Relaxed structures from a DFT study of a C vacancy near the interface of SiO2 on the polar faces of 4H-SiC

They can include metastable forms and reference structures, such as a clean host or a free molecule. Learned potentials proposed many of the starting structures, and made any amorphous part.

A periodic cell (C90H8O63Si120, charge +4), relaxed in r2SCAN:
281
Lattice="11.0972 0 0 -0.4268 11.089 0 -0.8096 0.6209 25.9901" pbc="T T T"
C 4.066 4.655 0.482
C 4.932 1.645 0.624
C 10.848 0.111 0.735
C 7.953 1.044 0.712
C 1.883 2.38 0.734
C 0.948 5.308 0.673
C 6.14 6.861 0.693
C 8.279 9.025 0.681
C 2.332 10.566 0.708
C 10.003 3.051 0.76
C 7.026 3.894 0.754
C 9.173 6.068 0.787
C 0.2 8.274 0.755
C 5.292 9.823 0.75
Si 3.62 2.878 1.227
Si 2.708 5.683 1.224
Si 6.595 2.179 1.332
Si 5.741 5.122 1.294
Si 7.867 7.331 1.348
Si 1.868 8.868 1.314
Si 7.051 10.33 1.254
Si 4.035 11.062 1.342
Si 1.443 0.661 1.358
Si 0.588 3.555 1.367
Si 8.731 4.316 1.37
Si -0.241 6.587 1.417
Si 4.996 8.128 1.379
Si 9.985 9.507 1.355
Si 9.627 1.364 1.473
C 3.619 2.897 3.148
C 2.749 5.842 3.11
C 1.471 0.665 3.236
C 6.594 2.151 3.218
C 0.616 3.607 3.241
C 8.734 4.356 3.244
C 5.729 5.109 3.183
C 7.876 7.318 3.222
C 4.869 8.069 3.211
C 1.923 8.792 3.187
C 10.005 9.517 3.235
C 7.034 10.311 3.172
C 4.036 11.036 3.217
C 9.601 1.387 3.31
C -0.221 6.57 3.264
Si 6.173 0.432 3.847
Si 3.184 1.175 3.845
Si 5.312 3.381 3.834
Si 2.331 4.1 3.82
Si 7.441 5.591 3.846
Si 4.457 6.328 3.819
Si 1.486 7.07 3.836
Si 6.612 8.579 3.834
Si 0.205 1.89 3.905
Si 8.298 2.632 3.876
Si 10.439 4.841 3.877
Si 9.584 7.804 3.876
Si 3.608 9.32 3.856
Si 0.615 10.03 3.857
Si 8.729 10.753 3.883
C 6.171 0.415 5.739
C 3.186 1.171 5.745
C 5.313 3.378 5.732
C 2.342 4.124 5.724
C 7.442 5.594 5.735
C 4.453 6.341 5.713
C 1.496 7.073 5.726
C 6.59 8.564 5.725
C 3.608 9.303 5.742
C 0.202 1.895 5.78
C 8.298 2.63 5.757
C 10.444 4.848 5.756
C 9.587 7.806 5.756
C 0.627 10.025 5.752
C 8.727 10.752 5.765
Si 1.485 0.666 6.392
Si 9.58 1.395 6.378
Si 6.588 2.135 6.369
Si 3.616 2.888 6.38
Si 0.635 3.626 6.375
Si 8.728 4.358 6.363
Si 5.732 5.107 6.353
Si 2.763 5.843 6.374
Si -0.215 6.576 6.361
Si 7.868 7.324 6.354
Si 4.885 8.066 6.362
Si 1.91 8.796 6.379
Si 10.014 9.53 6.387
Si 7.018 10.279 6.387
Si 4.04 11.026 6.381
C 8.731 4.359 8.243
C 5.726 5.113 8.236
C -0.209 6.583 8.239
C 7.863 7.334 8.23
C 1.481 0.67 8.283
C 9.578 1.393 8.256
C 6.582 2.126 8.254
C 3.614 2.886 8.279
C 0.645 3.629 8.258
C 2.76 5.843 8.271
C 4.887 8.065 8.256
C 1.909 8.797 8.269
C 10.014 9.538 8.273
C 7.016 10.281 8.279
C 4.036 11.021 8.278
Si 6.993 3.855 8.835
Si 9.167 6.116 8.824
Si 7.878 0.915 8.918
Si 4.886 1.648 8.94
Si 1.914 2.397 8.927
Si 10.04 3.107 8.856
Si 4.037 4.606 8.918
Si 1.058 5.346 8.913
Si 6.168 6.83 8.886
Si 3.193 7.565 8.916
Si 0.204 8.3 8.9
Si 8.302 9.046 8.902
Si 5.313 9.782 8.921
Si 2.337 10.521 8.914
Si -0.657 11.265 8.91
C 10.055 3.094 10.726
C 6.981 3.85 10.687
C 9.162 6.126 10.673
C 7.879 0.925 10.827
C 1.908 2.413 10.831
C 4.037 4.613 10.824
C 1.053 5.346 10.822
C 6.166 6.834 10.782
C 3.194 7.571 10.822
C 0.194 8.298 10.79
C 8.296 9.048 10.796
C 5.31 9.786 10.824
C 2.328 10.526 10.801
C -0.668 11.279 10.8
C 4.879 1.653 10.868
Si 8.712 4.376 11.111
Si 1.468 0.684 11.426
Si 5.763 5.104 11.402
Si -0.263 6.569 11.416
Si 7.874 7.311 11.402
Si 1.891 8.807 11.436
Si 10.008 9.55 11.414
Si 9.581 1.431 11.481
Si 6.601 2.171 11.469
Si 3.598 2.91 11.521
Si 0.602 3.632 11.482
Si 2.76 5.852 11.475
Si 4.897 8.069 11.481
Si 7.015 10.287 11.458
Si 4.017 11.004 11.496
C 8.766 4.315 12.835
C 1.484 0.676 13.275
C 5.83 5.073 13.274
C -0.279 6.53 13.312
C 7.911 7.261 13.29
C 1.882 8.793 13.303
C 10.023 9.555 13.276
C 7.026 10.275 13.338
C 9.592 1.445 13.444
C 6.626 2.173 13.394
C 0.576 3.623 13.42
C 2.792 5.858 13.372
C 4.928 8.051 13.413
C 4.023 10.974 13.407
C 3.591 2.921 13.473
Si 7.636 5.441 13.828
Si 8.353 2.879 13.917
Si 10.199 4.798 13.885
Si 1.421 7.077 13.931
Si 9.597 7.819 13.881
Si 0.618 10.051 13.919
Si 6.165 0.429 13.999
Si 3.166 1.151 13.993
Si 0.23 1.877 14.031
Si 5.35 3.416 13.997
Si 4.557 6.301 13.956
Si 6.663 8.53 13.996
Si 8.729 10.777 13.965
Si 2.247 4.202 14.082
Si 3.554 9.217 14.068
C 8.71 4.418 15.163
H 1.256 7.149 15.376
O 9.539 7.951 15.502
O 6.041 0.433 15.6
O 2.964 1.026 15.613
O 5.527 3.631 15.614
O 4.809 6.159 15.568
O 6.997 8.561 15.614
O 0.673 10.222 15.553
O 8.737 10.52 15.585
O 0.445 1.668 15.674
O 1.978 4.49 15.679
O 3.323 8.928 15.665
H 8.681 4.465 16.249
Si 8.491 9.012 16.174
Si 1.54 0.55 16.262
Si 5.19 4.914 16.56
Si 2.392 5.13 17.133
O 2.441 6.746 17.106
Si 3.083 8.24 17.146
Si 6.231 0.74 17.174
H 10.439 1.802 17.177
O 7.462 1.778 17.295
O 3.872 4.556 17.415
O 6.277 5.288 17.679
O 8.765 8.968 17.733
O 4.897 1.438 17.785
O 4.553 8.172 17.792
O 6.104 10.388 17.861
O 1.232 11.514 17.854
O 10.014 1.516 17.995
O 2.092 9.113 18.078
O 1.492 4.566 18.348
Si 8.598 2.158 18.388
O 8.726 3.781 18.495
Si 5.592 9.058 18.646
O 8.963 6.484 18.689
Si 8.399 7.98 18.962
Si 1.481 10.326 18.964
O 6.788 8.056 19.061
Si 4.57 2.213 19.18
O 3.007 2.601 19.303
Si 5.898 5.039 19.285
O 5.507 3.481 19.427
Si 8.716 5.078 19.471
Si 1.885 3.688 19.671
O 0.061 10.022 19.658
O 8.119 1.469 19.775
H 4.841 5.929 19.757
O 4.858 9.558 19.98
O 7.252 5.231 20.149
O 0.541 2.973 20.227
O 2.503 10.66 20.196
O 4.969 1.166 20.341
O 9.059 8.573 20.302
O 9.826 4.871 20.622
Si 4.059 10.757 20.677
Si 10.077 9.713 20.812
O 2.422 4.662 20.89
Si 8.65 1.181 21.265
Si -0.523 3.598 21.288
O 9.233 10.999 21.307
O 9.502 2.487 21.731
O 1.056 6.733 21.774
O -0.238 9.068 22.098
O 7.346 0.934 22.224
Si 1.625 5.255 22.166
O 4.516 10.629 22.239
O 0.381 4.242 22.507
Si 0.146 7.655 22.724
Si 5.615 11.518 23.047
O 9.939 6.812 23.194
O 2.498 5.532 23.518
O 5.196 1.553 23.824
O 8.796 4.471 24.09
O 1.092 7.939 24.081
O 4.149 3.731 24.22
O 2.395 10.21 24.249
O 9.758 2.045 24.303
O 5.059 6.027 24.284
O 6.66 8.256 24.27
O 8.707 10.373 24.315
O 6.146 10.666 24.319
O -0.013 11.248 24.304
O 2.591 1.665 24.355
Si 9.56 5.878 24.44
O 3.891 8.199 24.371
Si 3.669 5.194 24.564
Si 2.4 8.666 24.586
Si 4.077 2.231 24.719
Si 5.328 7.519 24.818
Si 7.311 9.684 24.809
Si 9.615 11.636 24.85
Si 1.476 11.396 24.853
Si 8.779 3.126 25.016
O 7.433 2.141 25.315
O -0.115 5.65 25.273
O 8.546 6.785 25.34
H 0.992 3.018 25.629
H 6.243 4.501 25.649
H 4.484 10.443 25.648
H -0.661 8.862 25.652

A periodic cell (C90H8O63Si120, charge +2), relaxed in r2SCAN:
281
Lattice="11.0972 0 0 -0.4268 11.089 0 -0.8096 0.6209 25.9901" pbc="T T T"
C 4.017 4.661 0.519
C 4.91 1.627 0.623
C 10.83 0.089 0.74
C 7.945 1.036 0.706
C 1.877 2.343 0.737
C 6.081 6.855 0.668
C 8.258 9.007 0.67
C 2.32 10.477 0.734
C 10.01 3.05 0.772
C 7.009 3.882 0.756
C 0.989 5.313 0.753
C 9.168 6.065 0.779
C 0.214 8.246 0.78
C 5.249 9.769 0.756
O 3.151 7.562 0.929
Si 3.6 2.873 1.245
Si 6.581 2.164 1.337
Si 5.718 5.111 1.301
Si 2.733 5.783 1.306
Si 7.829 7.313 1.331
Si 7.015 10.303 1.255
Si 1.438 0.621 1.367
Si 0.602 3.552 1.388
Si 8.722 4.308 1.373
Si 4.889 8.073 1.388
Si 1.867 8.803 1.402
Si 9.974 9.479 1.362
Si 4.018 11.03 1.354
Si 9.617 1.352 1.483
Si -0.249 6.565 1.455
C 1.458 0.641 3.24
C 6.581 2.135 3.217
C 3.605 2.879 3.158
C 8.723 4.344 3.241
C 5.714 5.096 3.188
C 2.742 5.819 3.175
C 7.856 7.3 3.21
C 4.861 8.05 3.226
C 1.896 8.778 3.243
C 9.988 9.497 3.237
C 7.016 10.294 3.169
C 4.021 11.017 3.224
C 9.589 1.371 3.312
C 0.611 3.59 3.255
C -0.235 6.554 3.291
Si 5.3 3.365 3.848
Si 6.589 8.558 3.845
Si 6.16 0.415 3.86
Si 3.172 1.157 3.861
Si 0.196 1.873 3.919
Si 8.287 2.617 3.886
Si 2.325 4.088 3.854
Si 10.43 4.821 3.898
Si 7.429 5.576 3.856
Si 4.449 6.316 3.861
Si 1.473 7.05 3.889
Si 9.563 7.787 3.891
Si 3.597 9.299 3.887
Si 0.597 10.011 3.89
Si 8.713 10.735 3.89
C 6.16 0.401 5.745
C 5.303 3.364 5.739
C 2.333 4.105 5.744
C 7.432 5.58 5.739
C 4.446 6.327 5.74
C 6.58 8.55 5.732
C 3.174 1.155 5.754
C 0.192 1.879 5.786
C 8.287 2.616 5.76
C 10.433 4.831 5.767
C 1.482 7.056 5.76
C 9.571 7.791 5.764
C 3.597 9.288 5.763
C 0.61 10.011 5.771
C 8.713 10.738 5.766
Si 1.471 0.653 6.413
Si 9.569 1.379 6.391
Si 6.578 2.122 6.385
Si 3.605 2.873 6.401
Si 0.627 3.609 6.395
Si 8.717 4.344 6.382
Si 5.724 5.092 6.377
Si 2.753 5.825 6.404
Si -0.232 6.561 6.387
Si 7.854 7.31 6.374
Si 4.877 8.053 6.389
Si 1.896 8.784 6.408
Si 9.997 9.516 6.408
Si 7.006 10.264 6.402
Si 4.029 11.013 6.402
C 5.72 5.098 8.25
C 7.854 7.319 8.241
C 1.472 0.657 8.294
C 9.569 1.378 8.257
C 6.574 2.114 8.26
C 3.607 2.872 8.29
C 0.635 3.615 8.264
C 8.723 4.345 8.25
C 2.751 5.829 8.289
C -0.222 6.569 8.253
C 4.88 8.052 8.272
C 1.899 8.785 8.286
C 10.003 9.523 8.283
C 7.007 10.267 8.286
C 4.028 11.009 8.289
Si 9.153 6.101 8.843
Si 7.868 0.906 8.927
Si 1.902 2.389 8.938
Si 10.03 3.094 8.864
Si 6.986 3.845 8.852
Si 4.027 4.595 8.933
Si 1.044 5.334 8.927
Si 6.158 6.818 8.905
Si 3.181 7.554 8.934
Si 0.189 8.289 8.917
Si 8.289 9.034 8.916
Si 5.303 9.773 8.935
Si 2.325 10.512 8.93
Si -0.672 11.254 8.92
Si 4.877 1.64 8.953
C 10.045 3.085 10.721
C 6.979 3.838 10.699
C 9.155 6.109 10.687
C 7.873 0.912 10.832
C 1.902 2.4 10.838
C 4.033 4.6 10.834
C 1.045 5.333 10.831
C 6.161 6.82 10.796
C 3.187 7.558 10.833
C 0.188 8.286 10.802
C 8.291 9.035 10.807
C 5.305 9.774 10.834
C 2.322 10.514 10.813
C -0.674 11.264 10.807
C 4.875 1.64 10.875
Si 8.726 4.344 11.123
Si 1.466 0.666 11.425
Si 5.766 5.083 11.409
Si -0.264 6.552 11.418
Si 7.877 7.29 11.409
Si 1.891 8.79 11.438
Si 10.008 9.534 11.416
Si 9.581 1.416 11.468
Si 6.601 2.153 11.468
Si 3.596 2.892 11.514
Si 0.598 3.613 11.474
Si 2.759 5.834 11.473
Si 4.897 8.05 11.481
Si 7.016 10.269 11.456
Si 4.018 10.988 11.493
C 8.735 4.331 12.845
C 1.473 0.67 13.28
C 5.811 5.072 13.288
C -0.289 6.527 13.319
C 7.897 7.263 13.305
C 1.875 8.789 13.313
C 10.013 9.551 13.284
C 7.018 10.27 13.342
C 9.58 1.445 13.443
C 6.616 2.166 13.4
C 0.562 3.62 13.426
C 2.779 5.851 13.378
C 4.916 8.046 13.422
C 4.018 10.972 13.412
C 3.58 2.914 13.472
Si 7.632 5.43 13.821
Si 8.352 2.871 13.903
Si 10.191 4.785 13.874
Si 4.55 6.291 13.943
Si 1.417 7.065 13.92
Si 9.592 7.808 13.873
Si 0.616 10.038 13.906
Si 8.726 10.772 13.948
Si 6.167 0.417 13.979
Si 3.164 1.142 13.969
Si 0.221 1.868 14.006
Si 5.344 3.404 13.979
Si 6.658 8.52 13.985
Si 3.555 9.209 14.05
Si 2.244 4.187 14.062
C 8.715 4.398 15.17
H 1.26 7.139 15.368
O 9.534 7.946 15.506
O 6.06 0.409 15.599
O 2.967 1.032 15.602
O 5.508 3.614 15.613
O 4.786 6.157 15.575
O 6.982 8.565 15.621
O 0.677 10.213 15.554
O 8.731 10.522 15.583
O 0.428 1.66 15.669
O 1.996 4.474 15.684
O 3.338 8.935 15.672
Si 8.482 9.011 16.15
Si 1.54 0.553 16.223
H 8.695 4.441 16.256
Si 5.187 4.905 16.537
H 10.407 1.728 17.105
Si 2.406 5.129 17.117
O 2.45 6.745 17.128
Si 3.087 8.242 17.129
Si 6.226 0.745 17.152
O 7.453 1.785 17.312
O 3.885 4.559 17.436
O 4.893 1.465 17.749
O 6.278 5.277 17.669
O 8.746 8.972 17.723
O 1.678 0.443 17.827
O 4.538 8.19 17.834
O 6.072 10.419 17.913
O 10.023 1.53 17.973
O 2.091 9.108 18.079
Si 8.608 2.156 18.377
O 1.513 4.582 18.361
O 8.731 3.775 18.535
O 8.951 6.489 18.716
Si 5.578 9.076 18.677
Si 8.39 7.993 18.95
Si 1.49 10.347 18.921
Si 4.565 2.22 19.143
O 6.783 8.08 19.098
O 2.99 2.562 19.285
Si 5.878 5.048 19.261
O 5.474 3.497 19.445
Si 8.694 5.082 19.488
O 0.056 10.068 19.61
Si 1.893 3.67 19.652
H 4.835 5.953 19.736
O 8.147 1.458 19.773
O 4.865 9.556 20.046
O 0.528 2.997 20.218
O 7.225 5.235 20.151
O 2.497 10.665 20.185
O 4.985 1.169 20.297
O 9.078 8.587 20.289
O 9.794 4.886 20.663
Si 4.051 10.786 20.673
Si 10.088 9.745 20.761
O 2.482 4.58 20.911
Si 8.654 1.182 21.267
Si -0.532 3.607 21.289
O 9.248 11.003 21.32
O 1.079 6.659 21.598
O 9.505 2.488 21.738
O -0.149 9.083 22.013
Si 1.656 5.214 22.137
O 7.341 0.929 22.211
O 4.443 10.726 22.265
O 0.401 4.238 22.504
Si 0.284 7.66 22.564
Si 5.598 11.576 23.059
O -0.952 6.885 23.255
O 2.464 5.667 23.501
O 5.265 1.693 23.815
Si 2.328 8.418 23.804
O 8.93 4.506 24.105
O 3.798 3.672 24.197
O 3.853 8.134 24.171
O 2.698 1.372 24.322
O 9.772 2.048 24.306
O 5.001 5.947 24.317
O 6.603 8.24 24.261
O 2.129 9.899 24.27
O 8.65 10.388 24.304
O 6.092 10.664 24.301
O -0.053 11.227 24.32
Si 9.679 5.92 24.479
Si 3.571 5.18 24.616
Si 4.044 2.185 24.726
Si 5.266 7.481 24.787
Si 7.26 9.679 24.808
Si 1.438 11.221 24.889
Si 9.581 11.63 24.866
Si 8.816 3.144 25.031
O 7.463 2.147 25.305
O 0.01 5.774 25.297
O 8.605 6.805 25.327
H 0.987 2.983 25.63
H 6.229 4.489 25.651
H -0.632 8.835 25.674
H 4.408 10.373 25.653

A periodic cell (C90H8O63Si120, charge +1, net moment 1 μB), relaxed in r2SCAN:
281
Lattice="11.0972 0 0 -0.4268 11.089 0 -0.8096 0.6209 25.9901" pbc="T T T"
C 4.055 4.683 0.516
C 7.964 1.049 0.728
C 4.939 1.655 0.653
C 0.978 5.322 0.727
C 6.132 6.878 0.721
C 8.294 9.032 0.699
C 2.365 10.513 0.699
C 10.866 0.109 0.75
C 1.897 2.375 0.76
C 10.023 3.061 0.781
C 7.032 3.906 0.772
C 9.18 6.079 0.815
C 0.239 8.267 0.787
C 5.29 9.806 0.78
Si 3.624 2.905 1.254
Si 5.743 5.138 1.31
Si 2.747 5.822 1.267
Si 7.044 10.322 1.272
Si 1.476 0.638 1.362
Si 6.604 2.187 1.352
Si 0.615 3.571 1.391
Si 8.74 4.325 1.391
Si -0.228 6.589 1.449
Si 7.856 7.338 1.366
Si 4.896 8.1 1.402
Si 1.934 8.807 1.372
Si 10.012 9.5 1.372
Si 4.045 11.055 1.357
Si 9.642 1.366 1.489
C 1.485 0.661 3.244
C 6.602 2.157 3.236
C 3.626 2.905 3.171
C 5.733 5.117 3.203
C 2.756 5.847 3.165
C 7.88 7.325 3.241
C 1.924 8.802 3.241
C 7.039 10.314 3.188
C 4.041 11.039 3.236
C 9.61 1.389 3.322
C 0.627 3.613 3.262
C 8.741 4.361 3.261
C -0.214 6.575 3.295
C 4.878 8.075 3.251
C 10.014 9.519 3.251
Si 2.342 4.115 3.848
Si 6.178 0.436 3.866
Si 3.193 1.18 3.864
Si 0.219 1.892 3.918
Si 8.307 2.635 3.895
Si 5.319 3.389 3.856
Si 10.448 4.845 3.902
Si 7.446 5.597 3.867
Si 4.462 6.339 3.86
Si 1.495 7.076 3.881
Si 9.588 7.808 3.9
Si 6.608 8.579 3.856
Si 3.615 9.321 3.894
Si 0.625 10.031 3.886
Si 8.736 10.753 3.898
C 2.347 4.128 5.747
C 4.459 6.346 5.747
C 6.595 8.57 5.746
C 6.175 0.421 5.756
C 3.19 1.176 5.762
C 0.208 1.898 5.79
C 8.303 2.635 5.772
C 5.318 3.385 5.751
C 10.448 4.852 5.775
C 7.447 5.599 5.753
C 1.497 7.078 5.762
C 9.589 7.811 5.776
C 3.612 9.31 5.774
C 0.628 10.032 5.775
C 8.73 10.757 5.776
Si 1.487 0.672 6.414
Si 9.585 1.398 6.394
Si 6.592 2.142 6.39
Si 3.619 2.895 6.402
Si 0.642 3.629 6.395
Si 8.732 4.363 6.386
Si 5.737 5.113 6.381
Si 2.766 5.847 6.404
Si -0.215 6.581 6.389
Si 7.87 7.33 6.379
Si 4.89 8.072 6.392
Si 1.911 8.804 6.409
Si 10.015 9.536 6.41
Si 7.021 10.284 6.408
Si 4.043 11.034 6.407
C 7.865 7.338 8.249
C 1.482 0.676 8.298
C 9.581 1.397 8.263
C 6.585 2.133 8.268
C 3.617 2.891 8.295
C 0.646 3.633 8.268
C 8.734 4.363 8.258
C 5.73 5.117 8.257
C 2.761 5.847 8.293
C -0.211 6.587 8.258
C 4.89 8.07 8.278
C 1.909 8.803 8.291
C 10.015 9.541 8.289
C 7.018 10.287 8.294
C 4.038 11.028 8.296
Si 9.164 6.119 8.845
Si 7.878 0.924 8.93
Si 1.912 2.407 8.94
Si 10.041 3.112 8.866
Si 6.996 3.863 8.855
Si 4.037 4.614 8.936
Si 1.054 5.351 8.929
Si 6.167 6.837 8.908
Si 3.191 7.572 8.935
Si 0.199 8.307 8.918
Si 8.299 9.052 8.919
Si 5.312 9.791 8.938
Si 2.334 10.53 8.931
Si -0.661 11.273 8.922
Si 4.887 1.659 8.956
C 10.051 3.102 10.724
C 6.985 3.855 10.703
C 9.162 6.125 10.69
C 7.879 0.929 10.837
C 1.908 2.416 10.842
C 4.039 4.616 10.838
C 1.051 5.349 10.834
C 6.166 6.836 10.801
C 3.193 7.575 10.836
C 0.193 8.302 10.805
C 8.296 9.052 10.81
C 5.31 9.79 10.838
C 2.327 10.531 10.815
C -0.667 11.281 10.811
C 4.881 1.657 10.88
Si 8.732 4.361 11.124
Si 1.472 0.682 11.428
Si 5.772 5.099 11.412
Si -0.258 6.568 11.418
Si 7.882 7.306 11.41
Si 1.895 8.806 11.438
Si 10.014 9.55 11.416
Si 9.587 1.433 11.471
Si 6.606 2.17 11.471
Si 3.601 2.908 11.518
Si 0.603 3.628 11.475
Si 2.764 5.85 11.475
Si 4.901 8.067 11.484
Si 7.021 10.286 11.458
Si 4.021 11.004 11.495
C 8.737 4.345 12.847
C 1.475 0.685 13.283
C 5.814 5.087 13.291
C -0.287 6.541 13.318
C 7.899 7.278 13.305
C 1.875 8.803 13.31
C 10.014 9.567 13.284
C 7.018 10.287 13.345
C 9.583 1.461 13.447
C 6.618 2.183 13.402
C 0.563 3.633 13.426
C 2.78 5.865 13.378
C 4.916 8.061 13.424
C 4.016 10.986 13.413
C 3.581 2.927 13.476
Si 7.635 5.445 13.823
Si 8.353 2.886 13.906
Si 10.193 4.8 13.876
Si 4.551 6.305 13.946
Si 1.418 7.08 13.917
Si 9.594 7.823 13.87
Si 0.616 10.053 13.907
Si 8.727 10.787 13.948
Si 6.164 0.433 13.981
Si 3.162 1.154 13.978
Si 0.223 1.882 14.013
Si 5.345 3.418 13.983
Si 6.659 8.534 13.983
Si 2.244 4.201 14.061
Si 3.552 9.222 14.05
C 8.717 4.415 15.172
H 1.257 7.154 15.364
O 9.535 7.96 15.501
O 6.035 0.434 15.596
O 2.96 1.039 15.61
O 5.5 3.626 15.617
O 4.78 6.167 15.576
O 6.983 8.575 15.616
O 0.671 10.224 15.553
O 8.73 10.535 15.581
O 0.427 1.67 15.674
O 1.987 4.482 15.678
O 3.314 8.946 15.666
Si 8.481 9.023 16.147
Si 1.533 0.559 16.238
H 8.698 4.457 16.258
Si 5.173 4.915 16.544
H 10.391 1.74 17.125
Si 2.386 5.132 17.117
O 2.422 6.748 17.116
Si 3.06 8.245 17.123
Si 6.208 0.748 17.156
O 7.433 1.79 17.308
O 3.867 4.57 17.434
O 6.263 5.28 17.674
O 8.743 8.976 17.715
O 1.659 0.435 17.839
O 4.875 1.449 17.775
O 4.524 8.175 17.791
O 6.073 10.405 17.873
O 9.992 1.521 17.979
O 2.075 9.11 18.078
O 1.484 4.573 18.342
Si 8.582 2.162 18.381
O 8.712 3.783 18.51
Si 5.566 9.062 18.631
O 8.941 6.488 18.693
Si 8.371 7.988 18.932
Si 1.466 10.336 18.943
O 6.76 8.053 19.038
Si 4.546 2.216 19.168
O 2.981 2.594 19.301
Si 5.87 5.041 19.269
O 5.476 3.485 19.439
Si 8.689 5.084 19.476
O 0.035 10.047 19.628
Si 1.865 3.693 19.661
H 4.82 5.936 19.747
O 8.107 1.481 19.777
O 4.842 9.549 19.979
O 7.221 5.236 20.144
O 0.509 2.988 20.21
O 2.489 10.662 20.187
O 4.951 1.165 20.325
O 9.014 8.599 20.271
O 9.79 4.877 20.637
Si 4.049 10.757 20.669
Si 10.049 9.722 20.778
O 2.411 4.643 20.893
Si 8.63 1.19 21.268
Si -0.544 3.606 21.289
O 9.208 11.006 21.293
O 9.488 2.49 21.735
O 1.005 6.692 21.722
O -0.264 9.057 22.032
O 7.325 0.966 22.227
Si 1.607 5.247 22.165
O 4.54 10.638 22.225
O 0.37 4.224 22.505
Si 0.181 7.677 22.709
Si 5.604 11.545 23.073
O 9.982 6.848 23.237
O 2.476 5.523 23.512
Si 2.655 8.839 23.542
O 5.15 1.569 23.823
O 1.23 8.082 23.914
O 8.854 4.489 24.111
O 2.461 10.354 24.052
O 9.775 2.05 24.321
O 4.157 3.772 24.267
O 4.986 6.109 24.279
O 6.661 8.277 24.299
O 8.707 10.393 24.325
O 6.155 10.695 24.329
O 0.001 11.242 24.317
O 2.551 1.727 24.433
Si 9.605 5.907 24.481
O 3.912 8.373 24.465
Si 3.636 5.234 24.602
Si 4.055 2.264 24.757
Si 5.285 7.592 24.846
Si 7.314 9.701 24.834
Si 1.514 11.369 24.832
Si 9.637 11.637 24.872
Si 8.806 3.14 25.041
O 7.445 2.163 25.323
O -0.067 5.71 25.301
O 8.559 6.789 25.364
H 1.012 3.02 25.656
H 6.246 4.514 25.666
H -0.582 8.848 25.681
H 4.434 10.409 25.68
